Relaxed point defects in MoO4Cu2 (C2/c)

Each is one defect in a periodic cell, named by the atoms that it adds and removes. Nearby atoms may have rearranged, and its site needn't be the most stable one. Unless it was free, the lattice is the bulk crystal's, which may come from another functional.

Mo in place of one O atom (Cu24Mo13O47, charge +2), loosely relaxed in r2SCAN+rVV10:
84
Lattice="1.8041 0 -9.6518 6.0907 8.7258 -0.523 6.0907 -8.7258 -0.523" pbc="T T T"
O 9.013 2.351 -9.718
O 8.909 -3.576 -9.49
O 8.888 -6.452 -9.441
Cu 11.031 2.258 -9.409
O 9.044 5.081 -9.364
O 8.94 -0.742 -9.34
Mo 7.482 -5.166 -9.225
O 2.778 -0.492 -9.214
Cu 10.717 -0.5 -9.229
Cu 10.712 -3.605 -9.128
Mo 7.44 -7.757 -9.021
Mo 7.737 3.971 -8.959
Mo 7.66 -1.822 -8.859
O 12.482 -0.567 -8.812
Cu 4.743 -3.776 -8.717
Cu 4.519 -0.569 -8.701
Cu 4.649 2.251 -8.725
O 6.287 -0.831 -8.454
O 6.416 5.051 -8.535
O 6.538 -3.643 -8.261
O 6.447 2.307 -8.277
O 8.409 3.4 -7.274
O 8.391 -5.117 -7.185
O 8.343 -2.366 -7.131
O 8.553 6.649 -7.004
O 8.476 0.69 -6.948
Cu 10.192 3.477 -6.873
Cu 10.156 -2.29 -6.756
Cu 10.283 0.643 -6.777
O 2.198 0.669 -6.833
Mo 7.137 1.778 -6.579
Mo 7.19 7.665 -6.558
O 12.083 0.587 -6.394
Cu 3.972 0.727 -6.364
Cu 4.149 3.556 -6.364
Mo 7.264 -3.972 -6.301
Cu 4.257 -2.217 -6.293
O 5.773 0.735 -6.161
O 5.873 6.58 -6.156
O 5.863 -4.983 -6.044
O 5.934 3.452 -5.864
O 6.04 -2.337 -5.806
O 7.876 2.287 -4.889
O 7.959 -3.59 -4.673
O 8.075 -6.545 -4.602
O 8.084 4.995 -4.604
O 8.094 -0.839 -4.496
Cu 9.667 2.232 -4.469
Cu 9.9 -0.702 -4.381
O 1.85 -0.543 -4.375
Cu 9.746 -3.552 -4.297
Mo 6.738 -7.628 -4.172
Mo 6.715 3.96 -4.19
Mo 6.671 -1.775 -4.075
O 11.702 -0.584 -3.992
Cu 3.613 -0.571 -3.873
Cu 3.786 2.249 -3.857
O 5.384 -6.58 -3.771
Cu 3.773 -3.569 -3.829
O 5.414 -0.645 -3.669
O 5.446 5.094 -3.737
O 5.543 -3.414 -3.383
O 5.555 2.354 -3.398
O 7.47 3.47 -2.486
O 7.491 -2.281 -2.355
O 7.721 -5.002 -2.165
O 7.665 0.733 -2.165
O 7.709 6.558 -2.168
Cu 9.246 3.524 -2.114
Cu 9.295 -2.159 -1.962
O 1.426 0.59 -1.965
Cu 9.465 0.741 -1.996
Mo 6.387 7.64 -1.781
Mo 6.441 -3.9 -1.743
Mo 6.369 1.84 -1.693
O 11.25 0.595 -1.638
Cu 3.202 0.706 -1.48
O 4.953 -5.15 -1.373
Cu 3.408 -2.301 -1.436
Cu 3.417 3.53 -1.446
O 5.001 0.799 -1.267
O 5.01 6.635 -1.329
O 5.187 3.49 -0.989
O 5.171 -2.397 -0.898

Mo in place of one O atom (Cu24Mo13O47, charge +4), loosely relaxed in r2SCAN+rVV10:
84
Lattice="1.8041 0 -9.6518 6.0907 8.7258 -0.523 6.0907 -8.7258 -0.523" pbc="T T T"
O 8.914 2.324 -9.712
O 8.938 -3.616 -9.513
O 8.924 -6.457 -9.414
Cu 10.831 2.238 -9.433
O 9.064 5.053 -9.37
O 8.938 -0.734 -9.349
Mo 7.552 -5.156 -9.222
Cu 10.712 -0.476 -9.191
O 2.802 -0.413 -9.232
Cu 10.736 -3.578 -9.14
Mo 7.529 -7.85 -9.016
Mo 7.73 3.968 -8.962
Mo 7.663 -1.821 -8.878
O 12.475 -0.5 -8.788
Cu 4.758 -3.791 -8.715
Cu 4.54 -0.547 -8.703
Cu 4.675 2.251 -8.71
O 6.434 5.074 -8.541
O 6.301 -0.835 -8.445
O 6.55 -3.701 -8.307
O 6.464 2.319 -8.261
O 8.422 3.407 -7.273
O 8.421 -5.11 -7.193
O 8.336 -2.395 -7.158
O 8.551 6.639 -6.995
O 8.499 0.69 -6.939
Cu 10.204 3.471 -6.892
Cu 10.154 -2.325 -6.794
O 2.251 0.624 -6.811
Cu 10.297 0.65 -6.746
Mo 7.164 1.784 -6.567
Mo 7.213 7.659 -6.502
O 12.1 0.61 -6.396
Cu 4.174 3.559 -6.352
Mo 7.282 -3.981 -6.294
Cu 4.262 -2.217 -6.309
Cu 4.01 0.725 -6.297
O 5.863 6.601 -6.157
O 5.878 -5.004 -6.078
O 5.81 0.732 -6.149
O 5.954 3.459 -5.853
O 6.045 -2.358 -5.823
O 7.89 2.301 -4.874
O 7.97 -3.607 -4.672
O 8.068 -6.522 -4.627
O 8.089 5.019 -4.596
O 8.083 -0.84 -4.496
Cu 9.672 2.253 -4.473
Cu 9.882 -0.69 -4.399
Cu 9.754 -3.557 -4.296
O 1.844 -0.552 -4.335
Mo 6.732 -7.587 -4.176
Mo 6.726 3.979 -4.181
Mo 6.664 -1.78 -4.09
O 11.679 -0.583 -4.013
Cu 3.778 -3.561 -3.861
Cu 3.616 -0.568 -3.861
Cu 3.779 2.252 -3.881
O 5.381 -6.549 -3.747
O 5.417 -0.65 -3.67
O 5.454 5.109 -3.729
O 5.543 -3.428 -3.406
O 5.54 2.356 -3.412
O 7.462 3.466 -2.475
O 7.492 -2.305 -2.362
O 7.698 -5.039 -2.189
O 7.64 0.744 -2.149
Cu 9.231 3.519 -2.094
O 7.714 6.603 -2.14
Cu 9.292 -2.182 -1.954
O 1.388 0.62 -1.971
Cu 9.434 0.748 -1.983
Mo 6.443 -3.909 -1.781
Mo 6.352 7.654 -1.83
Mo 6.305 1.827 -1.717
O 11.205 0.581 -1.613
Cu 3.164 0.715 -1.491
Cu 3.394 3.498 -1.458
Cu 3.413 -2.279 -1.423
O 4.926 -5.126 -1.307
O 4.958 0.771 -1.281
O 5.01 6.633 -1.33
O 5.159 3.486 -0.996
O 5.183 -2.399 -0.907

Mo in place of one O atom (Cu24Mo13O47, charge +6), loosely relaxed in r2SCAN+rVV10:
84
Lattice="1.8041 0 -9.6518 6.0907 8.7258 -0.523 6.0907 -8.7258 -0.523" pbc="T T T"
O 8.844 2.372 -9.745
O 8.879 -3.407 -9.532
O 9.014 -0.685 -9.537
O 9.063 5.126 -9.405
O 8.85 -6.258 -9.313
Cu 10.629 2.241 -9.318
Cu 10.711 -3.431 -9.196
Cu 10.821 -0.671 -9.243
O 2.86 -0.367 -9.204
Mo 7.456 -4.886 -9.149
Mo 7.695 -7.857 -8.963
Mo 7.71 4.059 -9.033
Cu 4.752 -3.315 -8.912
O 6.586 -3.237 -8.86
Cu 4.642 -0.563 -8.794
O 12.606 -0.503 -8.768
Cu 4.607 2.466 -8.677
O 6.379 -6.452 -8.62
Mo 7.885 -1.625 -8.585
O 6.406 5.167 -8.616
O 6.409 -0.706 -8.46
O 6.405 2.404 -8.337
O 8.315 3.522 -7.313
O 8.342 -4.761 -7.178
O 8.509 0.78 -7.124
O 8.572 -2 -7.013
Cu 10.316 0.698 -6.906
Cu 10.066 3.509 -6.889
Cu 10.361 -2.177 -6.712
O 2.314 0.682 -6.72
Mo 7.149 1.83 -6.678
Mo 7.36 7.656 -6.506
O 2.668 -2.023 -6.42
O 12.078 0.557 -6.377
Cu 4.138 3.76 -6.351
Cu 4.436 -2.487 -6.303
O 5.744 -5.258 -6.181
O 5.839 0.747 -6.225
Cu 4.048 0.859 -6.186
O 6.074 6.544 -6.139
O 5.908 3.51 -5.899
O 6.208 -2.799 -5.762
Mo 7.295 -4.623 -5.705
O 7.839 2.293 -4.966
O 7.897 -6.226 -4.787
O 8.157 4.975 -4.656
O 8.038 -0.804 -4.558
Cu 9.591 2.187 -4.485
O 8.079 -3.525 -4.433
Cu 9.832 -0.645 -4.436
O 1.857 -0.448 -4.293
Mo 6.644 -7.648 -4.162
Cu 9.874 -3.498 -4.225
Mo 6.733 3.985 -4.25
Mo 6.73 -1.857 -4.122
Cu 3.874 -3.802 -3.984
O 11.623 -0.542 -4.014
Cu 3.625 -0.471 -3.854
Cu 3.687 2.361 -3.915
O 5.378 -0.814 -3.833
O 5.561 5.197 -3.751
O 5.28 -6.651 -3.741
O 5.485 2.408 -3.471
O 5.573 -3.543 -3.337
O 7.483 3.458 -2.551
O 7.374 -2.261 -2.286
O 7.686 -5.229 -2.22
O 7.603 0.778 -2.223
Cu 9.262 3.481 -2.181
O 7.601 6.707 -2.106
Cu 3.071 -2.806 -2.006
O 1.349 0.716 -1.989
Cu 9.399 0.722 -2.049
Cu 9.198 -2.104 -1.875
Mo 6.564 -4.003 -1.785
Mo 6.28 1.859 -1.787
Mo 6.241 7.718 -1.796
Cu 3.131 0.781 -1.555
O 11.158 0.608 -1.515
Cu 3.407 3.551 -1.476
O 4.927 0.792 -1.387
O 4.937 -5.007 -1.283
O 4.934 6.665 -1.307
O 5.174 3.56 -1.074

Mo in place of one O atom (Cu24Mo13O47, charge -2), loosely relaxed in r2SCAN+rVV10:
84
Lattice="1.8041 0 -9.6518 6.0907 8.7258 -0.523 6.0907 -8.7258 -0.523" pbc="T T T"
O 8.795 2.299 -9.655
O 9.046 -6.473 -9.514
O 8.906 -3.581 -9.534
O 8.932 -0.878 -9.364
O 9.189 5.003 -9.346
Cu 10.727 -3.499 -9.207
O 2.782 -0.521 -9.163
Mo 7.568 -5.085 -9.066
Cu 10.701 -0.723 -9.1
Cu 10.528 2.14 -9.135
Mo 7.655 -7.672 -8.968
Mo 7.782 4.018 -8.968
Mo 7.531 -1.927 -8.849
Cu 4.751 2.251 -8.762
Cu 5.053 -3.71 -8.701
Cu 4.536 -0.596 -8.694
O 12.509 -0.54 -8.747
O 6.453 5.125 -8.603
O 6.222 -6.531 -8.462
O 6.299 -0.738 -8.416
O 6.498 2.382 -8.243
O 8.474 -5.076 -7.228
O 8.444 -2.318 -7.212
O 8.41 3.513 -7.236
O 8.564 6.633 -7.022
O 8.517 0.797 -6.926
Mo 7.05 -3.803 -6.798
Cu 10.216 -2.241 -6.806
O 2.297 0.629 -6.757
Cu 10.319 0.64 -6.826
Cu 10.198 3.601 -6.82
Mo 7.209 7.664 -6.559
Mo 7.179 1.868 -6.545
Cu 4.267 -2.232 -6.398
O 12.102 0.561 -6.362
Cu 4.059 0.738 -6.276
Cu 4.158 3.586 -6.279
O 5.872 -4.99 -6.082
O 5.853 0.8 -6.097
O 5.935 6.548 -6.097
O 6.026 -2.247 -5.922
O 5.959 3.513 -5.834
O 7.893 -3.48 -4.903
O 7.908 2.382 -4.84
O 8.069 -6.554 -4.579
O 8.045 5.095 -4.554
Cu 9.651 -3.593 -4.479
O 8.102 -0.743 -4.533
Cu 9.9 -0.655 -4.401
Cu 9.694 2.313 -4.403
O 1.871 -0.546 -4.341
Mo 6.747 -7.628 -4.16
Mo 6.822 -1.91 -4.175
Mo 6.715 4.013 -4.142
O 11.685 -0.588 -3.961
Cu 3.763 -3.617 -3.884
Cu 3.655 -0.691 -3.938
Cu 3.771 2.286 -3.902
O 5.435 -0.877 -3.752
O 5.396 -6.596 -3.727
O 5.355 5.059 -3.72
O 5.533 -3.55 -3.471
O 5.543 2.334 -3.433
O 7.525 -2.363 -2.431
O 7.443 3.51 -2.44
O 7.689 -5.036 -2.166
O 7.627 0.785 -2.136
Cu 9.234 3.534 -2.061
O 7.692 6.601 -2.108
Cu 9.299 -2.251 -1.975
Cu 9.422 0.658 -1.969
O 1.387 0.6 -1.924
Mo 6.34 -3.956 -1.775
Mo 6.276 1.84 -1.734
Mo 6.341 7.669 -1.74
O 11.198 0.563 -1.522
Cu 3.153 0.715 -1.454
Cu 3.389 -2.338 -1.382
Cu 3.388 3.616 -1.448
O 4.928 -5.235 -1.271
O 4.947 0.757 -1.325
O 5.009 6.6 -1.312
O 5.195 -2.425 -1.038
O 5.171 3.522 -1.013

Mo in place of one O atom (Cu24Mo13O47, charge +3, atomic moments summing to 0.9 μB), loosely relaxed in r2SCAN+rVV10:
84
Lattice="1.8041 0 -9.6518 6.0907 8.7258 -0.523 6.0907 -8.7258 -0.523" pbc="T T T"
O 8.966 2.338 -9.716
O 8.918 -3.598 -9.499
O 8.911 -6.458 -9.428
Cu 10.929 2.256 -9.44
O 9.054 5.067 -9.365
O 8.941 -0.743 -9.34
Mo 7.515 -5.168 -9.225
Cu 10.717 -0.489 -9.208
O 2.783 -0.44 -9.221
Cu 10.72 -3.601 -9.134
Mo 7.489 -7.798 -9.016
Mo 7.734 3.967 -8.96
Mo 7.66 -1.825 -8.868
O 12.483 -0.538 -8.798
Cu 4.752 -3.782 -8.714
Cu 4.529 -0.55 -8.706
Cu 4.666 2.252 -8.716
O 6.292 -0.835 -8.451
O 6.422 5.057 -8.539
O 6.546 -3.669 -8.286
O 6.459 2.311 -8.268
O 8.417 3.404 -7.271
O 8.406 -5.117 -7.192
O 8.339 -2.382 -7.143
O 8.553 6.642 -6.996
O 8.49 0.691 -6.941
Cu 10.2 3.476 -6.887
Cu 10.155 -2.318 -6.782
O 2.223 0.647 -6.82
Cu 10.293 0.646 -6.762
Mo 7.152 1.781 -6.571
Mo 7.201 7.66 -6.53
O 12.093 0.599 -6.396
Cu 4.161 3.555 -6.357
Mo 7.277 -3.978 -6.301
Cu 4.26 -2.22 -6.3
Cu 3.99 0.726 -6.333
O 5.792 0.734 -6.155
O 5.867 6.589 -6.156
O 5.872 -4.994 -6.067
O 5.945 3.457 -5.857
O 6.043 -2.348 -5.813
O 7.885 2.296 -4.879
O 7.964 -3.6 -4.673
O 8.072 -6.53 -4.622
O 8.087 5.011 -4.596
O 8.089 -0.841 -4.495
Cu 9.672 2.248 -4.474
Cu 9.891 -0.696 -4.397
O 1.847 -0.546 -4.354
Cu 9.75 -3.556 -4.295
Mo 6.738 -7.603 -4.176
Mo 6.721 3.972 -4.184
Mo 6.668 -1.78 -4.082
O 11.687 -0.583 -4.003
Cu 3.615 -0.568 -3.867
Cu 3.784 2.251 -3.877
O 5.384 -6.561 -3.76
Cu 3.776 -3.563 -3.845
O 5.416 -0.649 -3.669
O 5.451 5.103 -3.73
O 5.544 -3.423 -3.393
O 5.548 2.355 -3.406
O 7.465 3.47 -2.478
O 7.491 -2.297 -2.356
O 7.709 -5.023 -2.181
O 7.651 0.74 -2.156
Cu 9.239 3.522 -2.108
O 7.713 6.594 -2.143
Cu 9.292 -2.181 -1.952
O 1.403 0.612 -1.97
Cu 9.448 0.744 -1.99
Mo 6.443 -3.909 -1.76
Mo 6.36 7.652 -1.807
Mo 6.333 1.834 -1.705
O 11.224 0.584 -1.626
Cu 3.178 0.715 -1.484
Cu 3.405 3.511 -1.454
Cu 3.41 -2.28 -1.417
O 4.938 -5.139 -1.339
O 4.976 0.785 -1.275
O 5.009 6.63 -1.328
O 5.173 3.485 -0.992
O 5.178 -2.398 -0.904

Mo in place of one O atom (Cu24Mo13O47, charge +1, atomic moments summing to 0.9 μB), loosely relaxed in r2SCAN+rVV10:
84
Lattice="1.8041 0 -9.6518 6.0907 8.7258 -0.523 6.0907 -8.7258 -0.523" pbc="T T T"
O 9.016 2.354 -9.709
O 8.904 -3.55 -9.491
O 8.898 -6.457 -9.45
O 8.956 -0.697 -9.374
Cu 11.035 2.257 -9.359
O 9.009 5.081 -9.375
O 2.777 -0.522 -9.199
Cu 10.732 -0.473 -9.237
Mo 7.515 -5.154 -9.117
Cu 10.7 -3.557 -9.125
Mo 7.434 -7.712 -9.016
Mo 7.706 3.97 -8.961
Mo 7.665 -1.77 -8.902
O 12.493 -0.569 -8.81
Cu 4.704 -3.686 -8.733
Cu 4.52 -0.57 -8.698
Cu 4.648 2.24 -8.723
O 6.299 -0.767 -8.487
O 6.398 5.06 -8.529
O 6.504 -3.584 -8.367
O 6.444 2.31 -8.276
O 8.382 3.419 -7.266
O 8.432 -5.1 -7.188
O 8.309 -2.315 -7.191
O 8.486 0.709 -6.952
O 8.527 6.631 -6.995
Cu 10.119 -2.268 -6.785
O 2.201 0.658 -6.835
Cu 10.294 0.655 -6.784
Cu 10.155 3.477 -6.849
Mo 7.143 1.788 -6.571
Mo 7.174 7.666 -6.556
Mo 7.154 -3.938 -6.386
O 12.091 0.586 -6.386
Cu 3.975 0.732 -6.362
Cu 4.229 -2.216 -6.275
Cu 4.145 3.54 -6.293
O 5.779 0.746 -6.155
O 5.843 6.592 -6.154
O 5.83 -5.035 -6.074
O 5.946 3.453 -5.857
O 6.002 -2.321 -5.784
O 7.89 2.287 -4.879
O 7.943 -3.528 -4.728
O 8.086 -6.571 -4.57
O 8.09 4.99 -4.589
O 8.115 -0.811 -4.502
Cu 9.725 -3.613 -4.375
Cu 9.922 -0.712 -4.394
O 1.86 -0.552 -4.373
Cu 9.679 2.218 -4.44
Mo 6.745 -7.642 -4.157
Mo 6.718 3.957 -4.178
Mo 6.737 -1.809 -4.068
O 11.715 -0.595 -3.984
Cu 3.63 -0.609 -3.881
Cu 3.798 2.252 -3.867
Cu 3.786 -3.617 -3.819
O 5.396 -6.593 -3.742
O 5.426 -0.72 -3.669
O 5.429 5.076 -3.741
O 5.552 -3.464 -3.372
O 5.571 2.344 -3.397
O 7.482 3.473 -2.469
O 7.513 -2.313 -2.349
O 7.674 0.731 -2.172
O 7.717 6.542 -2.181
O 7.704 -5.021 -2.144
Cu 9.262 3.508 -2.086
Cu 9.318 -2.229 -1.979
Cu 9.473 0.735 -1.993
O 1.439 0.572 -1.946
Mo 6.402 7.626 -1.766
Mo 6.415 -3.925 -1.718
Mo 6.386 1.839 -1.685
O 11.254 0.59 -1.624
Cu 3.427 -2.273 -1.478
Cu 3.217 0.69 -1.473
Cu 3.403 3.515 -1.464
O 4.96 -5.163 -1.294
O 5.017 0.797 -1.273
O 5.026 6.612 -1.332
O 5.195 -2.345 -0.951
O 5.173 3.486 -0.993

Mo in place of one O atom (Cu24Mo13O47, charge +5, atomic moments summing to 1 μB), loosely relaxed in r2SCAN+rVV10:
84
Lattice="1.8041 0 -9.6518 6.0907 8.7258 -0.523 6.0907 -8.7258 -0.523" pbc="T T T"
O 8.792 2.348 -9.736
O 8.889 -3.396 -9.552
O 8.95 -0.723 -9.5
O 8.96 -6.344 -9.39
O 9.063 5.109 -9.402
Cu 10.548 2.236 -9.282
Mo 7.578 -4.954 -9.188
Cu 10.715 -3.408 -9.21
Cu 10.772 -0.639 -9.235
O 2.796 -0.39 -9.173
Mo 7.616 -7.708 -8.963
Mo 7.709 4.049 -9.024
Cu 4.751 -3.372 -8.895
O 6.586 -3.32 -8.824
O 12.568 -0.498 -8.765
Cu 4.578 -0.561 -8.725
Cu 4.688 2.349 -8.739
O 6.262 -6.403 -8.6
Mo 7.824 -1.691 -8.562
O 6.405 5.153 -8.602
O 6.351 -0.764 -8.413
O 6.457 2.392 -8.334
O 8.338 3.519 -7.299
O 8.39 -4.815 -7.205
O 8.505 0.763 -7.083
O 8.56 -2.052 -7.004
Cu 10.311 0.691 -6.906
Cu 10.096 3.548 -6.9
Cu 10.355 -2.176 -6.7
O 2.267 0.746 -6.735
Mo 7.162 1.835 -6.652
Mo 7.329 7.693 -6.561
O 2.661 -1.976 -6.439
O 12.064 0.565 -6.368
Cu 4.17 3.74 -6.367
Cu 4.425 -2.473 -6.313
Cu 4.03 0.842 -6.272
O 5.772 -5.245 -6.183
O 5.824 0.779 -6.216
O 6.071 6.563 -6.138
O 5.939 3.525 -5.897
O 6.201 -2.785 -5.766
Mo 7.331 -4.628 -5.732
O 7.854 2.295 -4.942
O 7.902 -6.214 -4.805
O 8.052 -0.806 -4.56
O 8.169 4.991 -4.643
O 8.091 -3.515 -4.463
Cu 9.612 2.209 -4.487
Cu 9.848 -0.646 -4.416
O 1.86 -0.404 -4.326
Cu 9.884 -3.478 -4.223
Mo 6.75 3.993 -4.236
Mo 6.642 -7.668 -4.147
Mo 6.728 -1.853 -4.137
Cu 3.889 -3.798 -3.996
O 11.631 -0.505 -3.976
Cu 3.621 -0.476 -3.882
Cu 3.69 2.382 -3.948
O 5.302 -6.619 -3.753
O 5.378 -0.804 -3.845
O 5.572 5.194 -3.737
O 5.486 2.414 -3.477
O 5.576 -3.524 -3.34
O 7.508 3.46 -2.541
O 7.711 -5.212 -2.273
O 7.388 -2.248 -2.305
O 7.585 0.776 -2.214
Cu 9.3 3.445 -2.176
O 7.602 6.715 -2.087
Cu 3.016 -2.88 -2.02
O 1.357 0.724 -1.975
Cu 9.375 0.715 -2.003
Cu 9.201 -2.074 -1.882
Mo 6.587 -3.999 -1.805
Mo 6.26 1.858 -1.795
Mo 6.269 7.741 -1.719
O 11.152 0.664 -1.524
Cu 3.129 0.779 -1.533
Cu 3.418 3.559 -1.483
O 4.922 0.78 -1.39
O 4.991 -5.049 -1.29
O 4.93 6.697 -1.288
O 5.18 3.572 -1.082

Mo in place of one O atom (Cu24Mo13O47, charge -1, atomic moments summing to 0.8 μB), loosely relaxed in r2SCAN+rVV10:
84
Lattice="1.8041 0 -9.6518 6.0907 8.7258 -0.523 6.0907 -8.7258 -0.523" pbc="T T T"
O 8.804 2.296 -9.662
O 9.055 -6.458 -9.485
O 8.923 -3.538 -9.532
O 8.958 -0.789 -9.389
O 9.217 4.994 -9.334
Cu 10.749 -3.499 -9.214
O 2.775 -0.515 -9.161
Mo 7.591 -5.069 -9.052
Cu 10.74 -0.657 -9.147
Cu 10.539 2.149 -9.148
Mo 7.659 -7.665 -8.966
Mo 7.798 4.015 -8.97
Mo 7.597 -1.835 -8.911
O 12.527 -0.527 -8.759
Cu 4.53 -0.589 -8.696
Cu 4.763 2.262 -8.747
Cu 5.065 -3.647 -8.646
O 6.471 5.121 -8.603
O 6.234 -6.515 -8.464
O 6.303 -0.727 -8.464
O 6.512 2.378 -8.25
O 8.382 -2.299 -7.251
O 8.484 -5.08 -7.206
O 8.409 3.503 -7.233
O 8.546 6.628 -7.016
O 8.516 0.78 -6.937
Cu 10.171 -2.254 -6.817
O 2.292 0.627 -6.753
Cu 10.316 0.648 -6.822
Cu 10.189 3.569 -6.808
Mo 7.036 -3.864 -6.733
Mo 7.193 7.66 -6.557
Mo 7.18 1.858 -6.549
Cu 4.249 -2.242 -6.392
O 12.096 0.562 -6.364
Cu 4.054 0.732 -6.275
Cu 4.167 3.578 -6.269
O 5.871 -5.049 -6.09
O 5.85 0.789 -6.115
O 5.891 6.56 -6.129
O 6.007 -2.286 -5.907
O 5.966 3.504 -5.838
O 7.906 -3.482 -4.918
O 7.903 2.365 -4.845
O 8.065 -6.563 -4.577
O 8.051 5.086 -4.562
Cu 9.662 -3.601 -4.483
O 8.089 -0.764 -4.534
Cu 9.886 -0.655 -4.399
Cu 9.683 2.283 -4.396
O 1.853 -0.559 -4.34
Mo 6.74 -7.634 -4.156
Mo 6.796 -1.905 -4.166
Mo 6.719 4.008 -4.146
O 11.67 -0.583 -3.955
Cu 3.765 -3.627 -3.868
Cu 3.639 -0.691 -3.936
Cu 3.769 2.276 -3.9
O 5.39 -6.596 -3.729
O 5.421 -0.868 -3.749
O 5.365 5.06 -3.724
O 5.534 -3.55 -3.446
O 5.54 2.335 -3.434
O 7.509 -2.366 -2.422
O 7.457 3.499 -2.45
O 7.7 -5.053 -2.165
O 7.626 0.779 -2.145
Cu 9.249 3.514 -2.071
O 7.674 6.594 -2.105
Cu 9.289 -2.247 -1.979
Cu 9.425 0.669 -1.983
O 1.383 0.596 -1.923
Mo 6.37 -3.973 -1.763
Mo 6.277 1.838 -1.741
Mo 6.331 7.669 -1.737
O 11.199 0.581 -1.518
Cu 3.152 0.712 -1.46
Cu 3.371 -2.341 -1.387
Cu 3.404 3.59 -1.448
O 4.948 0.754 -1.326
O 4.995 6.607 -1.309
O 4.938 -5.216 -1.243
O 5.169 -2.422 -0.994
O 5.186 3.523 -1.015

Mo in place of one Cu atom (Cu23Mo13O48, charge +5), loosely relaxed in r2SCAN+rVV10:
84
Lattice="1.8041 0 -9.6518 6.0907 8.7258 -0.523 6.0907 -8.7258 -0.523" pbc="T T T"
O 8.79 -3.446 -9.67
O 8.868 2.335 -9.667
Mo 4.78 -3.154 -9.526
O 8.969 -0.682 -9.516
O 9.007 -6.516 -9.36
Cu 10.784 -0.645 -9.257
O 9.416 4.873 -9.319
Cu 10.628 -3.478 -9.246
Cu 10.625 2.114 -9.221
O 2.785 -0.526 -9.073
Mo 7.741 -1.783 -8.99
Mo 7.714 -7.62 -8.906
Mo 7.621 3.857 -8.9
O 12.557 -0.581 -8.771
Cu 4.564 -0.605 -8.673
Cu 4.714 2.239 -8.708
O 6.324 -6.601 -8.568
O 6.349 -0.755 -8.6
O 6.359 5.021 -8.576
O 6.494 2.365 -8.26
O 6.003 -3.495 -8.208
O 8.282 -2.329 -7.314
O 8.393 3.458 -7.229
O 8.472 -4.968 -6.983
O 8.54 0.709 -6.968
O 8.522 6.563 -6.99
Cu 10.098 -2.282 -6.848
Cu 10.34 0.637 -6.812
O 2.291 0.603 -6.705
Cu 10.153 3.473 -6.738
Mo 7.15 7.597 -6.569
Mo 7.112 -3.986 -6.462
Mo 7.249 1.798 -6.496
Cu 4.08 0.684 -6.356
O 12.108 0.512 -6.34
Cu 4.195 3.636 -6.292
Cu 4.214 -2.218 -6.197
O 5.866 0.762 -6.198
O 5.819 6.523 -6.162
O 5.854 -5.123 -6.065
O 6.002 -2.342 -5.797
O 5.986 3.473 -5.833
O 7.913 -3.515 -4.831
O 7.941 2.299 -4.825
O 8.107 -6.582 -4.551
O 8.153 -0.819 -4.518
O 8.095 5.04 -4.529
Cu 9.704 -3.589 -4.394
Cu 9.966 -0.774 -4.41
O 1.862 -0.599 -4.351
Cu 9.72 2.158 -4.395
Mo 6.704 4.017 -4.162
Mo 6.808 -7.69 -4.148
Mo 6.775 -1.82 -4.092
Cu 3.673 -0.542 -4.098
Cu 3.801 -3.587 -3.889
O 11.738 -0.673 -3.895
Cu 3.808 2.299 -3.847
O 5.422 -6.692 -3.7
O 5.445 -0.715 -3.741
O 5.42 5.113 -3.694
O 5.56 -3.466 -3.375
O 5.593 2.375 -3.415
O 7.485 -2.359 -2.389
O 7.504 3.508 -2.433
O 7.717 0.777 -2.176
O 7.679 -5.074 -2.136
Cu 3.507 -1.78 -2.088
Cu 9.291 3.51 -2.08
Cu 9.303 -2.304 -1.984
Cu 9.512 0.662 -1.995
O 1.467 0.495 -1.918
Mo 6.378 1.831 -1.752
Mo 6.326 -4.054 -1.73
Mo 6.311 7.694 -1.655
O 11.285 0.508 -1.529
Cu 3.227 0.746 -1.501
Cu 3.403 3.581 -1.488
O 4.994 -5.16 -1.36
O 5.018 0.795 -1.329
O 5.027 6.576 -1.268
O 1.838 -2.168 -1.163
O 5.173 3.51 -0.98
O 4.825 -2.541 -0.852
